Relaxed point defects in Ga2O3 (C2/m)

Each is one defect in a periodic cell, named by the atoms that it adds and removes. Nearby atoms may have rearranged, and its site needn't be the most stable one. Unless it was free, the lattice is the bulk crystal's, which may come from another functional.

P in place of one O atom (Ga32O47P, charge -1), loosely relaxed in r2SCAN:
80
Lattice="7.5162 1.5195 -5.6376 -6.1277 7.5977 -0.0024 4.7393 7.5977 5.6424" pbc="T T T"
O 3.415 6.081 -5.289
Ga 5.274 3.042 -4.587
Ga 5.335 6.043 -4.634
O 7.182 3.061 -4.357
O 1.058 7.575 -4.346
Ga 2.052 9.118 -4.181
Ga 8.246 4.522 -3.967
Ga 2.119 6.116 -3.941
O 5.098 7.545 -3.515
O 4.967 1.516 -3.44
O 4.936 4.556 -3.439
P 3.141 9.122 -2.277
O 2.568 3.022 -2.22
O 2.588 5.996 -2.175
O 8.678 7.625 -2.211
O 2.555 12.25 -2.199
Ga 5.407 4.599 -1.667
Ga -0.687 6.064 -1.679
Ga 5.306 7.652 -1.676
Ga -0.654 9.122 -1.681
Ga 5.315 10.588 -1.676
Ga 5.405 13.653 -1.648
O 0.296 4.538 -1.373
O 6.375 6.131 -1.375
O 0.307 7.578 -1.396
O 6.401 9.118 -1.356
O 0.286 10.675 -1.393
O 6.372 12.118 -1.368
Ga 2.238 1.492 -1.108
Ga 2.2 4.512 -1.029
Ga 8.289 6.129 -1.049
Ga 2.203 7.526 -0.962
Ga 8.293 9.125 -1.048
Ga 2.188 10.722 -0.983
O -2.029 6.054 -0.403
O -2.011 9.108 -0.413
O 10.189 9.123 -0.35
O 4.062 13.704 -0.355
O 4.089 4.54 -0.344
O 4.154 7.522 -0.187
O 4.153 10.726 -0.198
O -4.06 7.584 0.207
O 2.054 2.998 0.345
O 8.142 7.616 0.349
O 2.024 6.041 0.377
O 8.137 10.638 0.371
O 2.028 12.199 0.358
O 2.025 9.125 0.452
Ga -2.189 7.588 0.997
Ga -2.165 10.649 1.003
Ga 3.894 15.194 1.036
Ga 3.921 6.068 1.104
Ga 3.89 9.127 1.103
Ga 3.939 12.181 1.076
O -0.27 4.509 1.331
O -0.279 7.582 1.322
O -0.265 10.655 1.338
O 5.831 6.057 1.415
O 5.802 9.134 1.414
O 5.841 12.205 1.423
Ga 6.787 7.604 1.625
Ga 0.664 6.05 1.668
Ga 0.661 9.111 1.699
Ga 6.791 10.659 1.661
Ga 0.718 12.154 1.671
O -2.402 9.152 2.123
O 3.559 4.543 2.212
O 3.539 13.684 2.206
O 3.525 7.592 2.257
O 3.537 10.662 2.257
O 1.159 12.127 3.442
O 1.197 15.175 3.366
O 1.141 9.124 3.462
Ga 4.025 7.583 4.003
Ga 4.03 10.615 4.011
O -1.097 13.658 4.247
O 5.044 9.098 4.256
Ga 0.829 13.666 4.543
Ga 0.758 10.631 4.61
O 2.67 10.627 5.284

P in place of one O atom (Ga32O47P, charge +1), loosely relaxed in r2SCAN:
80
Lattice="7.5162 1.5195 -5.6376 -6.1277 7.5977 -0.0024 4.7393 7.5977 5.6424" pbc="T T T"
O 3.425 6.076 -5.311
Ga 5.363 3.062 -4.572
Ga 5.303 6.062 -4.607
O 7.257 3.046 -4.292
O 1.117 7.595 -4.238
Ga 8.228 4.575 -3.967
Ga 2.11 6.073 -3.989
Ga 2.11 9.119 -3.961
O 4.963 1.508 -3.453
O 4.854 7.563 -3.454
O 4.939 4.56 -3.427
O 2.583 3.018 -2.218
O 2.551 6.071 -2.203
O 8.814 7.539 -2.221
O 2.532 9.11 -2.18
O 2.579 12.145 -2.198
Ga 5.402 4.507 -1.659
Ga 5.272 7.432 -1.684
Ga -0.74 9.089 -1.675
Ga 5.267 10.804 -1.687
Ga -0.709 6.053 -1.645
O 0.303 4.552 -1.378
O 6.415 6.001 -1.401
O 0.264 10.597 -1.392
O 6.423 12.232 -1.441
O 0.24 7.584 -1.29
Ga 8.607 9.116 -1.146
Ga 2.214 1.528 -1.019
Ga 2.19 4.56 -1.042
Ga 8.331 6.058 -1.029
Ga 2.136 7.582 -1.049
Ga 2.137 10.641 -1.039
P 6.412 9.118 -0.841
O 4.066 4.563 -0.357
O -2.04 6.094 -0.339
O 3.973 7.55 -0.322
O -2.045 9.107 -0.339
O 10.321 9.122 -0.35
O 3.975 10.667 -0.324
O 4.12 13.651 -0.336
O 2.022 3.053 0.335
O -4.107 7.6 0.333
O 1.982 6.076 0.365
O 8.27 7.49 0.398
O 1.936 9.104 0.361
O 8.27 10.739 0.384
O 2.001 12.158 0.37
O 6.039 9.117 0.863
Ga 3.772 9.116 1.005
Ga -2.23 10.659 1.033
Ga 3.884 6.083 1.054
Ga -2.248 7.594 1.066
Ga 3.913 12.15 1.054
Ga 3.978 15.16 1.07
O 5.852 12.143 1.349
O -0.317 4.559 1.392
O 5.816 6.096 1.365
O -0.337 10.646 1.367
O -0.381 7.59 1.623
Ga 0.679 6.066 1.682
Ga 6.94 7.509 1.656
Ga 0.639 9.132 1.689
Ga 6.956 10.721 1.661
Ga 0.668 12.156 1.669
O 3.545 4.579 2.197
O 3.63 7.637 2.202
O -2.661 9.15 2.179
O 3.655 10.602 2.186
O 3.59 13.651 2.227
O 1.291 9.177 3.406
O 1.214 12.17 3.421
O 1.169 15.223 3.418
Ga 4.133 7.62 3.967
Ga 4.044 10.64 3.978
Ga -2.105 12.216 3.966
O 5.098 9.147 4.162
O -1.059 13.689 4.259
Ga 0.818 10.654 4.586
Ga 0.832 13.67 4.593
O 2.74 10.656 5.286

P in place of one O atom (Ga32O47P, charge +3), loosely relaxed in r2SCAN:
80
Lattice="7.5162 1.5195 -5.6376 -6.1277 7.5977 -0.0024 4.7393 7.5977 5.6424" pbc="T T T"
O 3.458 6.17 -5.309
Ga 5.337 6.004 -4.718
Ga 5.273 3.047 -4.645
O 7.165 3.062 -4.262
O 1.044 7.608 -4.274
Ga 8.195 4.559 -3.984
Ga 2.089 6.115 -4.018
P 4.286 9.113 -4.002
Ga 1.969 9.132 -3.895
O 4.909 1.526 -3.512
O 4.886 4.614 -3.486
O 4.717 10.475 -3.261
O 4.7 7.764 -3.236
O 2.605 3.16 -2.291
O 2.397 6.173 -2.199
O 8.737 7.572 -2.164
O 2.565 12.152 -2.222
O 2.219 9.1 -2.067
Ga -0.591 5.946 -1.864
Ga -0.591 9.256 -1.845
Ga 5.376 4.638 -1.725
Ga 5.44 7.634 -1.49
Ga 5.442 10.639 -1.522
O 0.333 4.48 -1.352
O 6.412 6.116 -1.414
O 6.422 12.155 -1.427
O 6.448 9.134 -1.337
O 0.263 10.762 -1.348
Ga 2.239 1.686 -1.234
O 0.014 7.594 -1.193
Ga 2.214 4.63 -1.08
Ga 8.324 6.059 -1.051
Ga 8.357 9.088 -1.036
Ga 2.167 10.677 -1.009
Ga 2.134 7.608 -0.921
O -1.991 5.884 -0.548
O -2.006 9.289 -0.536
O 4.066 4.632 -0.383
O 10.231 9.11 -0.365
O 4.082 13.655 -0.38
O 4.049 7.621 -0.293
O 4.058 10.609 -0.319
Ga -1.522 7.586 0.169
O 8.147 10.652 0.321
O 2.008 12.144 0.332
O 2.053 2.966 0.351
O 2.011 6.08 0.367
O 8.141 7.59 0.36
O 2.011 9.122 0.425
Ga -2.217 10.714 0.936
Ga 3.911 12.143 1.01
Ga 3.904 15.191 0.962
Ga 3.919 6.101 1.075
Ga 3.905 9.113 1.104
O 5.826 12.197 1.323
O -0.335 4.583 1.391
O 5.834 6.078 1.408
O 5.841 9.107 1.441
O -0.384 10.556 1.384
O -0.25 7.567 1.505
Ga 6.801 10.671 1.597
Ga 0.631 12.098 1.572
Ga 0.753 6.036 1.731
Ga 6.854 7.59 1.702
Ga 0.727 9.114 1.731
O 3.515 13.673 2.12
O 3.543 4.541 2.175
O 3.56 7.587 2.246
O 3.588 10.647 2.218
O 1.179 12.019 3.327
O 1.226 9.075 3.459
O 1.165 15.181 3.556
Ga 4.069 7.567 3.998
Ga 4.054 10.572 3.975
Ga -2.12 12.149 3.951
O 5.09 9.079 4.324
O -1.06 13.639 4.284
Ga 0.837 13.491 4.392
Ga 0.808 10.568 4.551
O 2.698 10.605 5.253

P in place of one O atom (Ga32O47P, atomic moments summing to 0.6 μB), loosely relaxed in r2SCAN:
80
Lattice="7.5162 1.5195 -5.6376 -6.1277 7.5977 -0.0024 4.7393 7.5977 5.6424" pbc="T T T"
O 3.42 6.108 -5.283
Ga 5.256 3.058 -4.587
Ga 5.31 6.077 -4.606
O 7.157 3.098 -4.387
O 1.038 7.557 -4.371
Ga 1.977 9.13 -4.336
Ga 8.217 4.55 -3.967
Ga 2.109 6.109 -3.948
O 4.975 1.526 -3.43
O 4.924 4.574 -3.432
O 5.001 7.605 -3.445
P 2.924 9.123 -2.36
O 2.583 3.017 -2.216
O 2.575 5.99 -2.177
O 8.684 7.632 -2.203
O 2.562 12.255 -2.204
Ga 5.4 4.572 -1.661
Ga -0.681 6.066 -1.66
Ga -0.668 9.12 -1.66
Ga 5.406 7.602 -1.639
Ga 5.421 10.651 -1.632
Ga 5.409 13.69 -1.634
O 0.295 4.535 -1.359
O 6.408 6.085 -1.365
O 0.323 7.588 -1.387
O 6.41 9.122 -1.353
O 0.304 10.661 -1.392
O 6.416 12.175 -1.361
Ga 2.235 1.496 -1.111
Ga 2.201 4.499 -1.029
Ga 8.316 6.13 -1.045
Ga 8.319 9.136 -1.045
Ga 2.205 10.772 -0.968
Ga 2.221 7.477 -0.949
O -2.018 6.072 -0.365
O -2.011 9.116 -0.366
O 10.2 9.129 -0.35
O 4.089 4.532 -0.335
O 4.152 10.706 -0.253
O 4.063 13.693 -0.347
O 4.15 7.537 -0.248
O -4.054 7.595 0.19
O 8.147 7.617 0.347
O 2.041 3 0.357
O 2.031 6.028 0.384
O 2.039 9.123 0.392
O 8.137 10.644 0.362
O 2.031 12.198 0.378
Ga -2.187 7.595 1.003
Ga -2.201 10.633 1.042
Ga 3.931 6.055 1.086
Ga 3.906 9.128 1.08
Ga 3.939 12.178 1.083
Ga 3.877 15.192 1.052
O -0.285 7.597 1.348
O -0.303 4.547 1.369
O 5.829 6.066 1.401
O 5.809 9.127 1.397
O -0.293 10.633 1.363
O 5.839 12.189 1.413
Ga 6.802 7.601 1.634
Ga 0.676 6.067 1.674
Ga 0.698 9.115 1.679
Ga 6.8 10.651 1.666
Ga 0.693 12.149 1.672
O 3.566 4.544 2.223
O 3.513 7.591 2.216
O -2.519 9.106 2.201
O 3.54 10.65 2.238
O 3.548 13.681 2.223
O 1.178 12.147 3.435
O 1.227 15.186 3.367
O 1.153 9.131 3.452
Ga 4.005 7.6 3.967
Ga 4.022 10.619 4.006
O 5.042 9.101 4.239
O -1.091 13.693 4.237
Ga 0.84 13.678 4.533
Ga 0.797 10.651 4.604
O 2.668 10.649 5.286

P in place of one O atom (Ga32O47P, charge +2, atomic moments summing to 0.7 μB), loosely relaxed in r2SCAN:
80
Lattice="7.5162 1.5195 -5.6376 -6.1277 7.5977 -0.0024 4.7393 7.5977 5.6424" pbc="T T T"
O 3.459 6.134 -5.239
Ga 5.351 5.933 -4.759
Ga 5.253 3.02 -4.593
O 1.024 7.549 -4.361
Ga 1.945 9.13 -4.417
O 7.153 3.091 -4.337
Ga 8.218 4.55 -3.958
Ga 2.082 6.082 -3.963
O 4.93 4.58 -3.453
O 4.935 1.514 -3.443
O 4.538 8.06 -3.059
P 3.165 8.831 -2.571
O 2.578 3.039 -2.232
O 2.542 6.03 -2.182
O 8.704 7.602 -2.2
O 2.56 12.135 -2.182
Ga 5.42 4.545 -1.681
Ga -0.675 9.118 -1.696
Ga 5.442 10.681 -1.655
Ga -0.69 6.069 -1.637
O 6.433 6.071 -1.423
O 0.308 7.599 -1.368
Ga 5.512 7.616 -1.422
O 0.362 10.626 -1.448
O 6.429 12.191 -1.363
O 0.278 4.537 -1.33
O 6.45 9.161 -1.349
Ga 2.238 1.518 -1.142
Ga 8.353 6.096 -1.052
Ga 8.361 9.13 -1.054
Ga 2.197 4.51 -1.039
Ga 2.172 7.481 -0.907
Ga 2.18 10.763 -0.862
O 4.103 4.554 -0.356
O -2.002 9.163 -0.387
O 10.217 9.118 -0.348
O 4.092 10.641 -0.34
O 4.073 13.657 -0.344
O -1.998 6.071 -0.239
O 4.116 7.551 -0.229
O -4.04 7.622 0.167
O 8.147 7.596 0.329
O 2.014 9.125 0.319
O 8.152 10.65 0.342
O 2.026 3.035 0.357
O 2.016 6.04 0.389
O 2.024 12.2 0.403
Ga -2.174 7.707 0.935
Ga -2.206 10.678 1.029
Ga 3.93 6.061 1.106
Ga 3.921 9.113 1.082
Ga 3.941 12.177 1.086
Ga 3.865 15.173 1.056
O -0.289 10.645 1.349
O -0.353 4.56 1.446
O 5.833 6.08 1.387
O -0.33 7.582 1.41
O 5.825 9.108 1.384
O 5.832 12.161 1.382
Ga 6.815 10.636 1.644
Ga 0.681 6.066 1.688
Ga 6.839 7.596 1.656
Ga 0.683 9.117 1.659
Ga 0.682 12.163 1.706
O 3.559 4.559 2.23
O 3.483 7.601 2.211
O -2.545 9.151 2.188
O 3.546 10.637 2.198
O 3.551 13.669 2.244
O 1.173 9.12 3.418
O 1.28 15.178 3.38
O 1.202 12.156 3.462
Ga 3.999 7.599 3.951
Ga 4.06 10.608 3.954
Ga -2.096 12.187 4.005
O 5.051 9.088 4.242
O -1.082 13.705 4.251
Ga 0.838 13.686 4.547
Ga 0.801 10.623 4.57
O 2.69 10.598 5.229
